Relaxed surfaces of ScTi3C4 (Pm-3m)

Miller indices refer to the conventional cell with roughly a = 4.4 Å. A slab's termination, or an adsorbate's site, needn't be the most stable one. Unless it was free, the lattice is the bulk crystal's, which may come from another functional.

A (100) slab (12 C, 3 Sc and 9 Ti atoms), relaxed in r2SCAN with the first 8 atoms held:
24
Lattice="4.4044 0 0 0 4.4044 0 0 0 25.9111" pbc="T T F"
Sc 0 0 11.854
C 2.202 0 11.854
C 0 2.202 11.854
Ti 2.202 2.202 11.854
C 0 0 14.057
Ti 2.202 0 14.057
Ti 0 2.202 14.057
C 2.202 2.202 14.057
Sc 0 0 7.346
C 2.202 0 7.488
C 0 2.202 7.488
Ti 2.202 2.202 7.6
C 0 0 9.633
Ti 2.202 0 9.654
Ti 0 2.202 9.654
C 2.202 2.202 9.655
Ti 2.202 2.202 16.236
Sc 0 0 16.265
C 2.202 0 16.273
C 0 2.202 16.273
Ti 2.202 0 18.37
Ti 0 2.202 18.37
C 2.202 2.202 18.408
C 0 0 18.581

A (111) slab (20 C, 5 Sc and 15 Ti atoms), relaxed in r2SCAN with the first 12 atoms held:
40
Lattice="6.2288 0 0 3.1144 5.3943 0 0 0 27.6145" pbc="T T F"
C 3.114 1.798 12.536
C 6.229 1.798 12.536
C 4.672 4.495 12.536
C 7.786 4.495 12.536
Ti 1.557 0.899 13.807
Ti 4.672 0.899 13.807
Ti 3.114 3.596 13.807
Sc 6.229 3.596 13.807
C 0 0 15.079
C 3.114 0 15.079
C 1.557 2.697 15.079
C 4.672 2.697 15.079
C 0 0 7.727
C 6.228 3.595 8.404
Sc 3.114 1.798 8.688
Ti 6.228 1.632 8.857
Ti 4.527 4.578 8.857
Ti 7.929 4.578 8.857
C 1.607 0.928 9.945
C 4.621 0.928 9.944
C 3.114 3.538 9.944
C 6.23 3.597 9.92
Sc 0 0 11.334
Ti 3.113 0 11.313
Ti 1.557 2.696 11.313
Ti 4.669 2.696 11.314
Ti 7.778 4.49 16.234
Sc 3.114 1.798 16.336
Ti 6.222 1.803 16.254
Ti 4.673 4.487 16.254
C 6.236 3.6 17.477
C 1.546 0.892 17.848
C 4.683 0.924 17.772
C 3.142 3.593 17.772
Ti 4.786 2.763 18.671
Ti 7.751 2.752 18.655
Ti 6.259 5.336 18.655
Sc 9.235 5.332 19.071
C 6.225 3.594 20.059
C 7.371 4.255 20.16

A (211) slab (24 C, 6 Sc and 18 Ti atoms), relaxed in r2SCAN:
48
Lattice="6.2288 0 0 0 7.6287 0 0 0 25.6886" pbc="T T F"
Ti 1.369 7.22 7.586
C 3.03 4.609 7.852
C 2.921 5.931 8.016
Sc 6.153 2.551 8.337
C 0.008 6.256 8.463
Ti 3.07 2.597 8.586
C 1.513 1.182 8.831
C 4.583 1.462 9.164
Ti 4.699 5.118 9.375
Ti 1.451 5.062 9.467
Sc 3.086 0.003 10.042
C 6.172 3.799 10.085
Ti 6.147 7.602 10.146
C 3.032 3.779 10.235
C 1.518 6.371 11.034
C 4.634 6.37 10.959
Ti 4.62 2.525 11.078
Ti 1.493 2.56 11.166
C 3.042 1.243 11.903
C 6.182 1.262 11.921
Ti 3.06 5.086 11.964
Sc 6.17 5.102 11.985
C 1.491 3.79 12.836
Ti 1.501 7.624 12.825
Ti 4.616 0.005 12.864
C 4.605 3.838 12.852
Sc 3.056 2.527 13.704
Ti 6.175 2.542 13.725
C 3.067 6.367 13.767
C 6.157 6.385 13.786
Ti 4.607 5.069 14.523
Ti 1.505 5.103 14.611
C 1.519 1.259 14.73
C 4.632 1.257 14.655
Ti 3.032 0.027 15.543
C 6.146 3.85 15.453
C 3.057 3.829 15.604
Sc 6.2 7.626 15.647
Ti 4.565 2.567 16.221
Ti 1.585 2.511 16.314
C 1.469 6.167 16.525
C 4.627 6.447 16.858
Ti 6.185 5.031 17.103
C 3.122 1.373 17.225
Sc 3.038 5.078 17.352
C 6.035 1.698 17.672
C 6.145 3.02 17.837
Ti 4.483 0.408 18.103

A (221) slab (28 C, 7 Sc and 21 Ti atoms), relaxed in r2SCAN with the first 20 atoms held:
56
Lattice="6.2288 0 0 3.1144 9.3432 0 0 0 25.177" pbc="T T F"
C 1.557 2.595 11.12
C 4.672 2.595 11.12
Sc 3.114 7.267 11.12
Ti 6.229 7.267 11.12
C 0 0 11.854
C 3.114 0 11.854
Ti 1.557 4.672 11.854
Ti 4.672 4.672 11.854
Ti 3.114 2.076 12.589
Sc 6.229 2.076 12.589
C 4.672 6.748 12.589
C 7.786 6.748 12.589
C 3.114 4.153 13.323
C 6.229 4.153 13.323
Ti 4.672 8.824 13.323
Ti 7.786 8.824 13.323
C 1.557 1.557 14.057
C 4.672 1.557 14.057
Ti 3.114 6.229 14.057
Sc 6.229 6.229 14.057
Ti 4.945 1.683 7.673
C 3.034 6.404 7.717
C 5.14 3.73 8.063
C 6.233 4.496 8.132
Sc 6.241 8.396 8.155
Ti 3.092 8.26 8.409
C 3.389 1.085 8.656
C 6.263 1.028 8.935
Ti 4.512 5.769 8.961
Ti 7.798 5.783 8.979
Sc 3.138 3.082 9.58
C 4.692 7.83 9.553
C 7.723 7.802 9.596
Ti 6.22 3.076 9.88
C 3.084 5.166 10.297
Ti 4.671 0.517 10.446
C 6.215 5.204 10.439
Ti 1.519 0.533 10.455
Ti 1.55 3.607 14.734
Ti 4.66 3.635 14.703
C 3.118 8.293 14.791
C 6.194 8.321 14.975
Ti 6.176 1.103 15.314
Sc 3.142 1.087 15.577
C 4.665 5.731 15.641
C 7.786 5.685 15.701
Ti 4.585 7.684 16.103
Ti 7.829 7.76 16.088
C 6.229 3.111 16.204
C 3.31 3.114 16.462
Ti 6.204 5.033 16.755
Sc 3.148 5.228 17.136
C 4.975 0.496 17.184
Ti 4.813 2.591 17.511
C 3.128 7.612 17.719
C 8.847 8.827 17.663
